Relaxed structures from a DFT study of EtSH adsorbed on bare amorphous InGaZnO4

They can include metastable forms and reference structures, such as a clean host or a free molecule. Learned potentials proposed many of the starting structures, and made any amorphous part.

A slab (C2Ga12H12In12O51SZn12), relaxed in r2SCAN+rVV10 with the first 49 atoms held:
102
Lattice="10.829 0 0 0.3179 10.7511 0 0 0 32" pbc="T T F"
H 6.159 1.301 5.038
H 9.985 6.903 5
O 6.706 1.677 5.732
H 1.831 8.44 5.737
O 10.09 6.826 5.95
H 6.772 5.285 6.134
O 8.868 9.608 6.05
O 2.513 8.651 6.381
H 3.297 10.146 6.561
Zn 3.717 7.121 6.902
Zn 6.086 3.032 7.03
O 6.423 4.947 6.963
O 2.601 5.678 7.016
In 7.698 0.346 7.124
Zn 0.766 6.134 7.088
Ga 9.493 8.29 7.071
O 3.888 10.652 7.162
O 5.386 7.717 7.442
O 4.489 2.702 8.114
O 0.259 7.92 8.051
O 1.716 3.176 8.243
Zn 1.709 9.127 8.236
Ga 4.83 9.322 8.173
O 7.258 2.042 8.269
In 2.622 1.39 8.402
H 9.552 5.044 8.396
O 10.501 5.272 8.447
O 8.415 7.617 8.45
O 6.345 10.305 8.376
In 3.377 4.463 8.578
In 6.727 6.307 8.645
O 9.246 10.389 8.787
O 0.994 0.127 8.881
O 3.435 8.629 9.243
In 5.629 1.426 9.6
O 8.09 4.944 9.619
O 4.987 5.459 9.582
Ga 10.218 0.599 9.681
O 9.913 2.411 9.734
Zn 8.079 2.971 9.749
In 10.23 7.105 9.838
In 7.68 9.351 9.783
In 0.573 3.853 9.89
O 3.678 0.929 10.12
O 2.184 5.177 10.183
Zn 4.381 7.154 10.381
O 6.287 7.765 10.385
O 6.467 2.804 10.964
Zn 2.419 8.977 10.968
O 0.601 8.451 10.925
O 6.556 0.056 11.017
O 10.427 5.533 11.195
O 8.813 8.291 11.219
Zn 5.691 4.55 11.285
O 1.502 2.441 11.386
Ga 8.7 4.985 11.417
O 9.966 0.304 11.503
Ga 2.931 1.259 11.813
O 3.246 7.32 11.934
Ga 7.087 7.495 12.097
Ga 10.23 9.274 12.063
In 2.383 5.401 12.225
O 7.159 5.654 12.169
O 9.029 3.405 12.3
O 2.898 10.239 12.294
In 10.662 2.003 12.621
O 4.276 4.576 12.608
In 6.457 1.201 12.67
O 4.39 1.685 12.884
O 5.752 8.359 13.291
Zn 3.813 8.472 13.433
O 8.278 7.805 13.588
Ga 4.723 3.283 13.845
O 1.23 4.645 13.765
O 10.684 9.624 13.799
O 1.432 1.49 13.948
O 6.569 2.906 13.94
Ga 8.318 3.364 14.038
Zn 1.837 10.374 13.964
O 7.557 10.685 14.257
O 9.427 1.941 14.389
Ga 7.056 8.98 14.415
O 2.496 8.781 14.793
Zn 9.14 0.134 14.89
O 8.901 4.922 14.852
Ga 8.716 6.755 14.989
Ga 10.848 5.054 15.146
In 1.991 3.044 15.18
Zn 0.687 8.457 15.317
O 3.936 3.326 15.436
O 10.495 6.839 15.429
O 7.46 7.868 15.987
O 0.578 3.877 16.353
H 0.491 1.454 16.629
H 7.867 8.324 16.743
S 10.037 9.674 16.78
H 1.633 0.107 16.94
C 0.893 0.777 17.387
C 10.895 10.747 17.993
H 1.384 1.387 18.148
H 9.825 0.665 18.409
H 0.404 10.076 18.783

A slab (C2Ga12H12In12O51SZn12), relaxed in r2SCAN+rVV10 with the first 49 atoms held:
102
Lattice="10.829 0 0 0.3179 10.7511 0 0 0 32" pbc="T T F"
H 6.159 1.301 5.038
H 9.985 6.903 5
O 6.706 1.677 5.732
H 1.831 8.44 5.737
O 10.09 6.826 5.95
H 6.772 5.285 6.134
O 8.868 9.608 6.05
O 2.513 8.651 6.381
H 3.297 10.146 6.561
Zn 3.717 7.121 6.902
Zn 6.086 3.032 7.03
O 6.423 4.947 6.963
O 2.601 5.678 7.016
In 7.698 0.346 7.124
Zn 0.766 6.134 7.088
Ga 9.493 8.29 7.071
O 3.888 10.652 7.162
O 5.386 7.717 7.442
O 4.489 2.702 8.114
O 0.259 7.92 8.051
O 1.716 3.176 8.243
Zn 1.709 9.127 8.236
Ga 4.83 9.322 8.173
O 7.258 2.042 8.269
In 2.622 1.39 8.402
H 9.552 5.044 8.396
O 10.501 5.272 8.447
O 8.415 7.617 8.45
O 6.345 10.305 8.376
In 3.377 4.463 8.578
In 6.727 6.307 8.645
O 9.246 10.389 8.787
O 0.994 0.127 8.881
O 3.435 8.629 9.243
In 5.629 1.426 9.6
O 8.09 4.944 9.619
O 4.987 5.459 9.582
Ga 10.218 0.599 9.681
O 9.913 2.411 9.734
Zn 8.079 2.971 9.749
In 10.23 7.105 9.838
In 7.68 9.351 9.783
In 0.573 3.853 9.89
O 3.678 0.929 10.12
O 2.184 5.177 10.183
Zn 4.381 7.154 10.381
O 6.287 7.765 10.385
O 6.467 2.804 10.964
Zn 2.419 8.977 10.968
O 0.6 8.458 10.909
O 6.555 0.058 11.018
O 10.431 5.534 11.196
O 8.809 8.287 11.223
Zn 5.689 4.55 11.287
O 1.5 2.45 11.417
Ga 8.703 4.987 11.417
O 9.961 0.305 11.501
Ga 2.932 1.262 11.807
O 3.239 7.32 11.928
Ga 7.086 7.493 12.098
Ga 10.231 9.273 12.054
In 2.372 5.402 12.228
O 7.159 5.653 12.169
O 9.032 3.412 12.304
O 2.88 10.251 12.29
In 10.652 1.992 12.639
O 4.268 4.581 12.605
In 6.453 1.212 12.668
O 4.383 1.691 12.885
O 5.742 8.35 13.285
Zn 3.806 8.452 13.439
O 8.265 7.805 13.601
Ga 4.715 3.29 13.845
O 1.231 4.675 13.794
O 10.678 9.611 13.787
O 6.562 2.923 13.935
O 1.389 1.48 14.006
Ga 8.313 3.377 14.039
Zn 1.833 10.365 13.964
O 7.529 10.688 14.256
O 9.391 1.93 14.383
Ga 7.036 8.982 14.412
O 2.492 8.768 14.785
Zn 9.113 0.109 14.866
O 8.908 4.935 14.859
Ga 8.72 6.77 15.004
In 1.98 3.055 15.191
Ga 10.85 5.076 15.18
Zn 0.683 8.488 15.349
O 3.927 3.333 15.435
O 10.485 6.862 15.489
O 7.454 7.884 15.987
O 0.569 3.876 16.373
H 0.597 0.931 16.74
H 7.745 8.297 16.811
S 10.182 9.842 16.798
H 9.24 1.978 17.282
C 10.796 0.508 17.524
C 9.853 1.554 18.079
H 0.608 0.083 18.296
H 10.426 2.376 18.509
H 9.2 1.127 18.842

A slab (C2Ga12H12In12O51SZn12), relaxed in r2SCAN+rVV10 with the first 49 atoms held:
102
Lattice="10.829 0 0 0.3179 10.7511 0 0 0 32" pbc="T T F"
H 6.159 1.301 5.038
H 9.985 6.903 5
O 6.706 1.677 5.732
H 1.831 8.44 5.737
O 10.09 6.826 5.95
H 6.772 5.285 6.134
O 8.868 9.608 6.05
O 2.513 8.651 6.381
H 3.297 10.146 6.561
Zn 3.717 7.121 6.902
Zn 6.086 3.032 7.03
O 6.423 4.947 6.963
O 2.601 5.678 7.016
In 7.698 0.346 7.124
Zn 0.766 6.134 7.088
Ga 9.493 8.29 7.071
O 3.888 10.652 7.162
O 5.386 7.717 7.442
O 4.489 2.702 8.114
O 0.259 7.92 8.051
O 1.716 3.176 8.243
Zn 1.709 9.127 8.236
Ga 4.83 9.322 8.173
O 7.258 2.042 8.269
In 2.622 1.39 8.402
H 9.552 5.044 8.396
O 10.501 5.272 8.447
O 8.415 7.617 8.45
O 6.345 10.305 8.376
In 3.377 4.463 8.578
In 6.727 6.307 8.645
O 9.246 10.389 8.787
O 0.994 0.127 8.881
O 3.435 8.629 9.243
In 5.629 1.426 9.6
O 8.09 4.944 9.619
O 4.987 5.459 9.582
Ga 10.218 0.599 9.681
O 9.913 2.411 9.734
Zn 8.079 2.971 9.749
In 10.23 7.105 9.838
In 7.68 9.351 9.783
In 0.573 3.853 9.89
O 3.678 0.929 10.12
O 2.184 5.177 10.183
Zn 4.381 7.154 10.381
O 6.287 7.765 10.385
O 6.467 2.804 10.964
Zn 2.419 8.977 10.968
O 6.564 0.073 10.986
O 0.615 8.414 10.981
O 10.433 5.521 11.192
O 8.841 8.284 11.171
Zn 5.696 4.565 11.298
O 1.516 2.48 11.423
Ga 8.691 5.013 11.422
O 9.988 0.292 11.538
Ga 2.929 1.265 11.795
O 3.218 7.3 11.909
Ga 7.107 7.539 12.149
Ga 10.207 9.24 12.067
In 2.358 5.383 12.224
O 7.149 5.676 12.164
O 9.01 3.418 12.296
O 2.862 10.265 12.285
In 6.42 1.198 12.647
In 10.663 2.061 12.624
O 4.253 4.558 12.616
O 4.36 1.664 12.906
O 5.756 8.373 13.231
Zn 3.882 8.454 13.348
O 8.306 7.903 13.568
O 1.206 4.714 13.819
Ga 4.693 3.274 13.854
O 10.707 9.582 13.851
O 1.367 1.5 14.017
O 6.537 2.897 13.953
Ga 8.277 3.406 14.032
Zn 1.87 10.405 13.989
O 7.516 10.63 14.122
Zn 9.039 0.113 14.366
O 9.393 1.961 14.384
Ga 6.868 8.949 14.623
O 2.515 8.733 14.66
O 8.843 4.983 14.813
Zn 0.836 8.035 14.816
Ga 8.576 6.868 15.069
H 4.424 0.334 15.236
In 1.924 3.087 15.226
Ga 10.723 5.059 15.164
O 3.894 3.214 15.444
O 10.435 6.867 15.47
O 7.418 7.879 16.02
S 5.08 10.077 16.074
H 6.663 0.744 16.39
O 0.483 3.885 16.365
C 5.957 0.287 17.083
H 4.759 2.061 17.344
H 6.794 10.268 17.657
C 5.267 1.314 17.957
H 4.546 0.845 18.627
H 6.015 1.826 18.566

A slab (C2Ga12H12In12O51SZn12), relaxed in r2SCAN+rVV10 with the first 49 atoms held:
102
Lattice="10.829 0 0 0.3179 10.7511 0 0 0 32" pbc="T T F"
H 6.159 1.301 5.038
H 9.985 6.903 5
O 6.706 1.677 5.732
H 1.831 8.44 5.737
O 10.09 6.826 5.95
H 6.772 5.285 6.134
O 8.868 9.608 6.05
O 2.513 8.651 6.381
H 3.297 10.146 6.561
Zn 3.717 7.121 6.902
Zn 6.086 3.032 7.03
O 6.423 4.947 6.963
O 2.601 5.678 7.016
In 7.698 0.346 7.124
Zn 0.766 6.134 7.088
Ga 9.493 8.29 7.071
O 3.888 10.652 7.162
O 5.386 7.717 7.442
O 4.489 2.702 8.114
O 0.259 7.92 8.051
O 1.716 3.176 8.243
Zn 1.709 9.127 8.236
Ga 4.83 9.322 8.173
O 7.258 2.042 8.269
In 2.622 1.39 8.402
H 9.552 5.044 8.396
O 10.501 5.272 8.447
O 8.415 7.617 8.45
O 6.345 10.305 8.376
In 3.377 4.463 8.578
In 6.727 6.307 8.645
O 9.246 10.389 8.787
O 0.994 0.127 8.881
O 3.435 8.629 9.243
In 5.629 1.426 9.6
O 8.09 4.944 9.619
O 4.987 5.459 9.582
Ga 10.218 0.599 9.681
O 9.913 2.411 9.734
Zn 8.079 2.971 9.749
In 10.23 7.105 9.838
In 7.68 9.351 9.783
In 0.573 3.853 9.89
O 3.678 0.929 10.12
O 2.184 5.177 10.183
Zn 4.381 7.154 10.381
O 6.287 7.765 10.385
O 6.467 2.804 10.964
Zn 2.419 8.977 10.968
O 6.558 0.064 11.01
O 0.619 8.403 10.996
O 10.438 5.526 11.19
O 8.841 8.28 11.165
Zn 5.724 4.57 11.274
O 1.501 2.452 11.399
Ga 8.699 5.014 11.423
O 9.989 0.273 11.531
Ga 2.923 1.269 11.795
O 3.219 7.319 11.909
Ga 10.203 9.228 12.071
In 2.37 5.399 12.217
O 7.167 5.688 12.171
Ga 7.112 7.552 12.155
O 9.023 3.411 12.275
O 2.883 10.253 12.3
In 10.654 2.037 12.612
O 4.271 4.586 12.564
In 6.372 1.142 12.698
O 4.335 1.694 12.914
O 5.756 8.365 13.246
Zn 3.884 8.52 13.305
O 8.321 7.934 13.571
Ga 4.714 3.328 13.822
O 1.215 4.706 13.787
O 6.536 2.881 13.931
O 10.699 9.589 13.858
O 1.383 1.51 13.996
Ga 8.28 3.364 14.001
Zn 1.841 10.415 13.982
O 9.357 1.887 14.33
O 7.402 10.605 14.266
Zn 8.947 0.048 14.381
O 2.518 8.75 14.681
Ga 6.831 8.874 14.698
O 8.873 4.936 14.765
Zn 0.828 8.037 14.806
Ga 8.591 6.803 15.011
Ga 10.743 5.028 15.139
H 4.014 0.686 15.229
In 1.963 3.098 15.19
O 3.908 3.418 15.401
O 10.449 6.836 15.427
H 3.958 8.95 15.921
O 7.396 7.698 15.999
C 4.264 0.481 16.271
O 0.495 3.846 16.333
S 5.101 9.492 16.441
H 5.154 1.067 16.503
H 2.19 0.333 16.907
C 3.127 0.799 17.226
H 2.992 1.882 17.3
H 3.345 0.442 18.233

A slab (C2Ga12H12In12O51SZn12), relaxed in r2SCAN+rVV10 with the first 49 atoms held:
102
Lattice="10.829 0 0 0.3179 10.7511 0 0 0 32" pbc="T T F"
H 6.159 1.301 5.038
H 9.985 6.903 5
O 6.706 1.677 5.732
H 1.831 8.44 5.737
O 10.09 6.826 5.95
H 6.772 5.285 6.134
O 8.868 9.608 6.05
O 2.513 8.651 6.381
H 3.297 10.146 6.561
Zn 3.717 7.121 6.902
Zn 6.086 3.032 7.03
O 6.423 4.947 6.963
O 2.601 5.678 7.016
In 7.698 0.346 7.124
Zn 0.766 6.134 7.088
Ga 9.493 8.29 7.071
O 3.888 10.652 7.162
O 5.386 7.717 7.442
O 4.489 2.702 8.114
O 0.259 7.92 8.051
O 1.716 3.176 8.243
Zn 1.709 9.127 8.236
Ga 4.83 9.322 8.173
O 7.258 2.042 8.269
In 2.622 1.39 8.402
H 9.552 5.044 8.396
O 10.501 5.272 8.447
O 8.415 7.617 8.45
O 6.345 10.305 8.376
In 3.377 4.463 8.578
In 6.727 6.307 8.645
O 9.246 10.389 8.787
O 0.994 0.127 8.881
O 3.435 8.629 9.243
In 5.629 1.426 9.6
O 8.09 4.944 9.619
O 4.987 5.459 9.582
Ga 10.218 0.599 9.681
O 9.913 2.411 9.734
Zn 8.079 2.971 9.749
In 10.23 7.105 9.838
In 7.68 9.351 9.783
In 0.573 3.853 9.89
O 3.678 0.929 10.12
O 2.184 5.177 10.183
Zn 4.381 7.154 10.381
O 6.287 7.765 10.385
O 6.467 2.804 10.964
Zn 2.419 8.977 10.968
O 6.561 0.07 10.997
O 0.614 8.419 10.977
O 10.435 5.525 11.191
O 8.84 8.285 11.176
Zn 5.702 4.563 11.295
O 1.51 2.469 11.422
Ga 8.696 5.009 11.421
O 9.985 0.293 11.535
Ga 2.927 1.264 11.796
O 3.212 7.306 11.904
Ga 7.109 7.536 12.143
Ga 10.211 9.247 12.063
In 2.362 5.385 12.224
O 7.158 5.676 12.166
O 9.021 3.418 12.295
O 2.869 10.259 12.297
In 10.664 2.05 12.632
O 4.259 4.574 12.604
In 6.392 1.183 12.665
O 4.347 1.69 12.9
O 5.75 8.357 13.22
Zn 3.874 8.48 13.325
O 8.3 7.909 13.578
O 1.2 4.717 13.81
O 10.698 9.592 13.849
O 6.533 2.898 13.938
Ga 4.693 3.294 13.853
O 1.367 1.503 14.032
Ga 8.273 3.392 14.023
Zn 1.907 10.416 14.027
O 7.466 10.63 14.184
Zn 9.001 0.097 14.368
O 9.379 1.94 14.372
Ga 6.856 8.92 14.62
O 2.503 8.712 14.668
O 8.841 4.966 14.811
Zn 0.801 8.041 14.785
Ga 8.559 6.84 15.06
In 1.943 3.097 15.224
Ga 10.723 5.053 15.158
O 3.898 3.33 15.443
O 10.418 6.862 15.464
S 4.951 10.081 15.925
O 7.365 7.816 16.01
O 0.49 3.885 16.361
H 5.537 0.082 16.581
H 3.925 8.164 16.746
C 4.59 8.87 17.245
H 5.526 8.362 17.476
H 2.998 10.01 18.169
C 3.929 9.513 18.446
H 4.583 10.25 18.914
H 3.7 8.747 19.189

A slab (C2Ga12H12In12O51SZn12), relaxed in r2SCAN+rVV10 with the first 49 atoms held:
102
Lattice="10.829 0 0 0.3179 10.7511 0 0 0 32" pbc="T T F"
H 6.159 1.301 5.038
H 9.985 6.903 5
O 6.706 1.677 5.732
H 1.831 8.44 5.737
O 10.09 6.826 5.95
H 6.772 5.285 6.134
O 8.868 9.608 6.05
O 2.513 8.651 6.381
H 3.297 10.146 6.561
Zn 3.717 7.121 6.902
Zn 6.086 3.032 7.03
O 6.423 4.947 6.963
O 2.601 5.678 7.016
In 7.698 0.346 7.124
Zn 0.766 6.134 7.088
Ga 9.493 8.29 7.071
O 3.888 10.652 7.162
O 5.386 7.717 7.442
O 4.489 2.702 8.114
O 0.259 7.92 8.051
O 1.716 3.176 8.243
Zn 1.709 9.127 8.236
Ga 4.83 9.322 8.173
O 7.258 2.042 8.269
In 2.622 1.39 8.402
H 9.552 5.044 8.396
O 10.501 5.272 8.447
O 8.415 7.617 8.45
O 6.345 10.305 8.376
In 3.377 4.463 8.578
In 6.727 6.307 8.645
O 9.246 10.389 8.787
O 0.994 0.127 8.881
O 3.435 8.629 9.243
In 5.629 1.426 9.6
O 8.09 4.944 9.619
O 4.987 5.459 9.582
Ga 10.218 0.599 9.681
O 9.913 2.411 9.734
Zn 8.079 2.971 9.749
In 10.23 7.105 9.838
In 7.68 9.351 9.783
In 0.573 3.853 9.89
O 3.678 0.929 10.12
O 2.184 5.177 10.183
Zn 4.381 7.154 10.381
O 6.287 7.765 10.385
O 6.467 2.804 10.964
Zn 2.419 8.977 10.968
O 0.6 8.458 10.908
O 6.559 0.06 11.019
O 10.43 5.534 11.197
O 8.809 8.286 11.222
Zn 5.687 4.55 11.29
O 1.502 2.455 11.41
Ga 8.701 4.988 11.417
O 9.964 0.304 11.503
Ga 2.933 1.265 11.809
O 3.24 7.319 11.929
Ga 7.087 7.492 12.098
Ga 10.23 9.27 12.052
In 2.373 5.399 12.231
O 7.158 5.653 12.169
O 9.026 3.412 12.303
O 2.887 10.25 12.284
In 10.652 2.002 12.631
O 4.27 4.579 12.612
In 6.459 1.22 12.666
O 4.388 1.692 12.884
O 5.749 8.354 13.286
Zn 3.813 8.45 13.438
O 8.272 7.804 13.601
O 1.237 4.674 13.804
O 10.678 9.598 13.787
O 6.565 2.929 13.939
Ga 4.713 3.288 13.852
Zn 1.821 10.355 13.939
O 1.394 1.475 13.981
Ga 8.318 3.385 14.045
O 7.543 10.693 14.251
O 9.402 1.941 14.386
Ga 7.047 8.988 14.407
O 2.501 8.773 14.782
Zn 9.128 0.113 14.852
O 8.922 4.947 14.854
Ga 8.74 6.782 15.008
In 1.972 3.029 15.196
Ga 10.861 5.079 15.19
O 3.919 3.316 15.44
Zn 0.698 8.503 15.37
O 10.501 6.872 15.513
O 7.473 7.9 15.986
O 0.558 3.857 16.374
H 1.946 0.234 16.494
H 7.743 8.306 16.82
S 10.247 9.926 16.806
H 10.608 1.504 16.867
C 1.54 0.411 17.495
C 0.042 0.629 17.465
H 2.031 1.292 17.921
H 2.13 10.298 18.105
H 10.485 0.786 18.472
